Relaxed structures: amorphous Co61Ni27Hf12

A learned potential made each cell by melting and quenching, and DFT then relaxed it at 0 K.

A cell of the glass, with its volume free (Co60Hf12Ni27), relaxed in r2SCAN:
99
Lattice="10.5924 0 0 0 10.5924 0 0 0 10.5924" pbc="T T T"
Co 5.116 9.681 0.064
Ni 10.37 1.888 0.231
Hf 7.866 2.436 0.154
Ni 2.033 2.898 0.153
Co 5.798 5.677 0.202
Co 9.357 10.222 0.296
Co 10.245 7.923 0.47
Co 3.361 0.797 0.584
Hf 7.132 7.99 0.578
Co 2.924 9.086 0.793
Co 5.641 1.295 1.074
Co 8.021 5.059 1.098
Co 1.965 6.874 1.341
Co 0.864 9.991 1.419
Ni 10.408 5.717 1.458
Co 4.502 7.481 1.456
Co 1.886 4.414 1.776
Co 7.188 10.404 1.82
Co 6.125 3.828 1.882
Co 9.883 3.44 2.029
Co 4.101 5.164 2.099
Co 9.476 0.965 2.236
Co 1.194 1.741 2.241
Co 4.75 9.75 2.316
Co 9.052 9.198 2.374
Ni 6.345 6.156 2.518
Co 7.416 2.022 2.583
Ni 8.624 6.919 2.584
Hf 3.921 2.404 2.776
Co 0.218 7.743 3.023
Co 2.697 0.107 3.1
Co 2.492 8.407 3.066
Co 6.718 8.561 3.245
Co 7.975 4.283 3.413
Co 1.779 6.039 3.521
Co 0.24 10.172 3.637
Co 1.02 3.518 3.815
Ni 10.07 5.387 3.777
Co 5.618 0.511 4.019
Co 8.023 0.311 4.207
Co 9.506 2.411 4.159
Co 3.165 4.345 4.222
Ni 5.585 4.533 4.193
Hf 4.528 6.874 4.233
Co 6.803 2.583 4.616
Co 4.067 9.311 4.573
Ni 8.947 8.748 4.749
Co 1.695 1.525 4.767
Hf 7.568 6.483 4.852
Ni 4.537 2.586 5.281
Ni 1.749 9.682 5.313
Ni 2.357 7.374 5.377
Ni 6.252 8.988 5.525
Co 10.203 0.485 5.633
Ni 9.274 4.378 5.734
Ni 1.417 4.915 5.731
Hf 10.511 6.966 5.852
Ni 8.41 1.999 6.232
Co 6.215 1.026 6.319
Co 4.098 4.771 6.326
Co 0.165 2.668 6.359
Hf 3.753 0.431 6.501
Co 8.071 10.231 6.514
Co 2.448 2.876 6.629
Hf 6.751 4.089 6.714
Ni 5.729 6.769 6.735
Co 4.038 8.45 6.81
Co 8.125 7.921 6.976
Co 10.147 9.263 7.05
Co 1.254 0.577 7.426
Ni 1.783 8.691 7.449
Ni 8.626 5.779 7.56
Co 4.684 2.84 7.708
Hf 2.656 6.359 7.727
Co 0.272 4.864 7.825
Ni 9.035 3.39 8.086
Hf 6.124 9.323 8.148
Hf 9.383 0.823 8.442
Ni 6.98 2.023 8.356
Co 5.016 5.288 8.536
Co 0.019 7.17 8.493
Co 2.949 1.699 8.75
Ni 0.735 2.675 8.72
Ni 2.721 4.085 8.689
Ni 6.891 6.849 8.852
Ni 3.312 9.819 8.947
Ni 8.69 8.718 9.114
Co 5.108 0.98 9.22
Ni 7.251 4.457 9.311
Co 0.431 9.376 9.279
Co 4.543 7.612 9.485
Co 2.018 7.783 9.768
Co 8.99 6.238 9.938
Ni 7.237 0.049 10.002
Co 1.403 0.595 9.984
Co 1.092 5.569 10.008
Co 9.911 4.085 10.207
Hf 4.649 3.335 10.361
Co 3.415 5.709 10.433

A cell of the glass, with its volume free (Co62Hf12Ni27), relaxed in r2SCAN:
101
Lattice="10.6434 0 0 0 10.6434 0 0 0 10.6434" pbc="T T T"
Ni 6.815 1.926 0.003
Co 9.666 5.171 0.037
Ni 3.307 7.422 0.09
Co 4.69 0.935 0.202
Co 0.222 1.296 0.153
Ni 7.859 6.661 0.452
Ni 5.759 8.173 0.521
Hf 1.118 9.126 0.537
Co 3.229 2.925 0.725
Co 8.65 0.598 0.833
Co 7.45 4.196 0.795
Co 2.342 0.719 1.024
Co 7.904 8.953 1.148
Co 10.065 7.195 1.262
Ni 3.063 5.258 1.48
Co 5.287 3.561 1.636
Co 3.979 9.387 1.662
Ni 6.208 10.589 1.701
Co 0.67 5.066 1.913
Co 1.27 2.715 1.956
Co 4.386 7.003 2.219
Hf 9.41 2.851 2.259
Co 6.543 6.212 2.336
Co 1.887 7.336 2.277
Co 0.216 0.509 2.374
Ni 4.208 1.386 2.396
Co 6.867 2.015 2.397
Co 8.832 5.427 2.37
Co 10.521 8.744 2.931
Ni 3.202 3.515 3.049
Co 8.37 7.715 3.022
Ni 2.114 9.744 3.037
Ni 6.059 8.725 3.086
Co 7.122 4.178 3.405
Hf 8.487 10.476 3.372
Ni 4.881 4.985 3.666
Ni 2.579 5.725 3.871
Co 4.446 10.341 3.879
Co 3.676 8.064 4.043
Co 0.977 3.88 4.059
Hf 10.55 6.27 4.109
Hf 2.119 1.506 4.231
Hf 5.223 2.512 4.484
Co 5.942 6.874 4.487
Ni 10.2 1.861 4.558
Ni 7.791 2.15 4.617
Ni 9.227 4.058 4.6
Co 0.34 10.266 4.697
Co 1.471 8.066 4.775
Ni 6.461 0.083 4.88
Ni 8.15 6.246 4.939
Co 7.429 8.535 5.175
Co 3.011 3.686 5.426
Co 9.69 8.507 5.383
Co 2.791 9.998 5.417
Co 5.003 8.802 5.791
Ni 8.729 0.24 5.978
Hf 4.203 5.898 6.028
Co 1.572 5.541 6.115
Co 4.566 0.673 6.255
Co 0.669 3.354 6.337
Hf 7.047 4.39 6.292
Co 9.053 2.647 6.643
Ni 9.77 5.274 6.565
Co 2.833 7.944 6.627
Co 0.201 0.973 6.744
Co 6.778 1.714 6.724
Co 1.057 9.507 6.841
Co 6.5 6.953 6.908
Co 2.463 1.528 7.027
Co 0.447 7.261 7.097
Co 4.734 2.908 7.203
Co 8.689 7.284 7.187
Hf 6.846 9.762 7.347
Co 2.627 3.81 7.76
Co 9.65 9.307 7.83
Co 3.295 10.035 7.768
Ni 5.129 5.091 8.214
Co 2.748 6.317 8.319
Co 9.256 4.126 8.487
Co 0.685 5.187 8.511
Ni 5.238 0.908 8.562
Co 0.473 2.476 8.584
Hf 4.798 7.947 8.645
Hf 8.716 1.053 8.732
Ni 6.98 3.321 8.688
Co 7.564 5.753 8.844
Co 1.723 8.314 8.816
Ni 1.027 0.033 8.943
Ni 9.931 7.19 9.313
Co 7.563 8.084 9.257
Co 2.772 1.718 9.403
Co 4.841 3.071 9.698
Ni 3.024 4.695 9.838
Co 3.465 9.855 10.02
Ni 6.682 10.215 9.989
Co 9.391 9.467 10.118
Ni 9.104 2.855 10.372
Co 0.923 3.714 10.535
Hf 5.385 5.618 10.624
Co 1.245 6.315 10.57

A cell of the glass, with its volume free (Co60Hf12Ni27), relaxed in r2SCAN:
99
Lattice="10.5825 0 0 0 10.5825 0 0 0 10.5825" pbc="T T T"
Ni 0.464 3.669 0.001
Ni 7.35 10.512 0.049
Ni 4.301 5.678 0.112
Hf 6.714 7.93 0.086
Co 0.679 10.043 0.249
Co 9.888 1.366 0.392
Co 5.524 3.559 0.369
Co 0.509 7.462 0.404
Ni 1.603 1.712 0.838
Ni 8.95 4.43 0.79
Ni 8.835 6.74 1.029
Co 4.862 10.114 1.036
Ni 3.881 2.064 1.542
Ni 2.261 3.916 1.541
Ni 6.83 5.41 1.455
Co 9.207 9.242 1.564
Co 2.687 10.489 1.718
Co 6.194 1.535 1.783
Ni 5.113 7.12 1.762
Ni 0.444 5.496 1.93
Ni 2.716 6.383 1.96
Co 8.476 0.898 2.198
Ni 1.431 8.602 2.162
Co 6.733 9.821 2.37
Ni 0.332 0.392 2.458
Hf 10.297 3.03 2.547
Co 7.401 3.319 2.524
Hf 4.548 4.523 2.547
Co 3.845 8.674 2.789
Co 10.032 7.42 2.928
Ni 8.764 5.273 3.078
Ni 2.101 1.884 3.21
Hf 7.324 7.387 3.301
Hf 4.533 0.604 3.675
Co 2.122 4.398 3.794
Co 2.329 9.898 4.01
Co 7.167 1.14 4.136
Co 6.591 5.063 4.135
Co 4.635 6.894 4.084
Co 0.141 9.382 4.052
Co 8.472 9.631 4.074
Co 5.675 2.893 4.154
Hf 1.913 7.037 4.301
Ni 9.58 1.146 4.448
Co 0.006 5.191 4.519
Co 6.108 9.362 4.628
Ni 8.575 3.353 4.756
Co 3.373 2.661 5.038
Co 0.675 2.965 5.029
Ni 9.866 7.627 5.225
Co 1.183 0.732 5.303
Co 4.409 4.953 5.275
Co 3.909 8.772 5.4
Hf 8.3 5.775 5.982
Co 5.875 7.21 5.98
Co 3.31 0.336 6.076
Co 6.45 3.71 6.147
Co 2.151 4.633 6.126
Ni 7.812 8.45 6.121
Co 7.788 0.276 6.203
Co 5.591 1.536 6.195
Co 9.954 9.921 6.199
Ni 1.456 8.612 6.316
Co 3.471 6.831 6.604
Co 0.545 6.259 6.666
Co 10.198 1.696 6.779
Ni 10.046 4.099 6.753
Co 5.516 9.78 6.855
Ni 2.026 2.333 7.071
Co 4.09 3.497 7.104
Co 8.003 2.347 7.22
Co 5.697 5.436 7.395
Ni 1.424 0.106 7.614
Co 9.698 8.017 7.611
Co 3.303 9.082 7.872
Co 4.152 1.088 8.06
Ni 7.878 4.469 8.142
Ni 1.32 4.355 8.329
Co 7.563 6.923 8.252
Co 7.288 9.185 8.329
Co 6.59 0.859 8.355
Co 1.867 6.871 8.39
Co 5.107 7.559 8.386
Co 5.803 3.167 8.533
Co 3.647 5.353 8.487
Hf 9.319 0.197 8.733
Co 9.689 2.987 8.807
Co 0.935 8.843 8.923
Co 0.953 1.718 9.147
Hf 9.854 5.761 9.204
Co 5.151 9.738 9.316
Co 6.366 5.359 9.655
Hf 3.135 3.08 9.751
Ni 2.861 0.159 9.853
Co 9.248 8.418 9.867
Co 5.186 1.352 10.203
Hf 7.712 2.562 10.326
Co 1.85 5.613 10.406
Hf 3.183 8.164 10.57

A cell of the glass, with its volume free (Co62Hf12Ni27), relaxed in r2SCAN:
101
Lattice="10.6601 0 0 0 10.6601 0 0 0 10.6601" pbc="T T T"
Hf 8.939 2.606 0.049
Co 6.845 4.491 0.028
Ni 0.982 2.025 0.06
Hf 0.315 9.739 0.14
Co 8.616 0.193 0.232
Ni 0.559 6.984 0.212
Co 1.025 4.586 0.296
Ni 8.801 8.27 0.378
Ni 4.712 10.314 0.405
Co 4.852 3.353 0.481
Co 5.182 6.385 0.47
Co 3.479 8.448 0.84
Co 5.997 8.488 1.025
Ni 7.454 6.507 1.251
Co 2.391 0.286 1.36
Ni 3.698 4.902 1.615
Co 6.884 0.158 1.835
Ni 1.591 8.108 1.923
Co 4.656 1.306 1.967
Co 6.638 2.646 1.957
Ni 10.458 3.667 1.963
Co 8.199 4.357 1.977
Co 0.096 1.131 2.095
Hf 2.323 2.865 2.235
Ni 1.725 5.854 2.182
Co 5.945 4.93 2.315
Hf 9.885 6.528 2.402
Ni 9.077 10.124 2.415
Co 7.453 8.437 2.732
Co 8.67 1.935 2.946
Hf 4.529 7.167 2.933
Co 3.154 9.63 3.003
Co 0.669 9.716 3.133
Co 5.512 9.73 3.352
Co 4.668 3.285 3.476
Co 7.614 6.064 3.663
Co 6.32 1.363 3.963
Co 9.288 4.327 4.027
Ni 9.495 8.411 3.964
Co 1.743 0.841 4.071
Co 3.935 0.994 4.095
Co 0.195 2.529 4.073
Co 0.925 4.77 4.072
Co 3.244 5.096 4.073
Co 7.033 3.553 4.232
Hf 1.618 7.495 4.447
Co 10.045 0.34 4.576
Co 7.797 10.419 4.728
Co 5.642 5.308 4.762
Co 2.432 3.028 5.103
Ni 3.804 9.188 5.149
Co 9.998 6.306 5.223
Hf 6.708 7.967 5.19
Co 8.79 2.359 5.34
Ni 4.036 6.928 5.555
Ni 4.802 2.377 5.716
Co 1.443 9.869 5.675
Co 5.493 10.615 5.736
Ni 8.045 5.073 5.959
Co 10.591 3.856 6.131
Ni 1.772 5.527 6.216
Hf 9.727 8.85 6.317
Co 3.008 0.911 6.416
Co 4.005 4.633 6.362
Co 0.615 1.577 6.469
Co 6.919 1.607 6.569
Co 6.245 3.856 6.731
Co 9.13 0.606 6.894
Ni 5.883 6.232 7.017
Co 1.198 7.62 7.081
Ni 8.176 7.146 7.211
Co 5.216 8.508 7.229
Co 7.224 9.754 7.233
Co 2.117 3.48 7.386
Co 2.992 9.263 7.424
Co 9.989 5.646 7.516
Ni 8.779 3.035 7.733
Ni 3.402 6.789 7.793
Co 4.234 2.709 8.05
Ni 0.732 9.924 8.078
Hf 5.004 0.273 8.437
Ni 7.569 5.039 8.354
Co 1.966 1.409 8.536
Co 7.751 0.986 8.742
Ni 1.415 5.647 8.717
Co 6.486 2.922 8.841
Co 10.249 7.637 8.819
Co 10.19 1.128 8.926
Ni 0.205 3.497 8.868
Ni 8.953 9.513 8.877
Hf 4.732 5.07 8.997
Hf 6.974 7.393 9.321
Ni 1.956 8.065 9.299
Ni 4.502 8.279 9.455
Co 2.615 3.637 9.722
Co 2.728 10.188 9.71
Co 6.792 9.835 9.972
Hf 9.349 5.521 10.126
Co 3.542 1.65 10.409
Co 6.261 1.495 10.636
Co 2.877 6.299 10.588
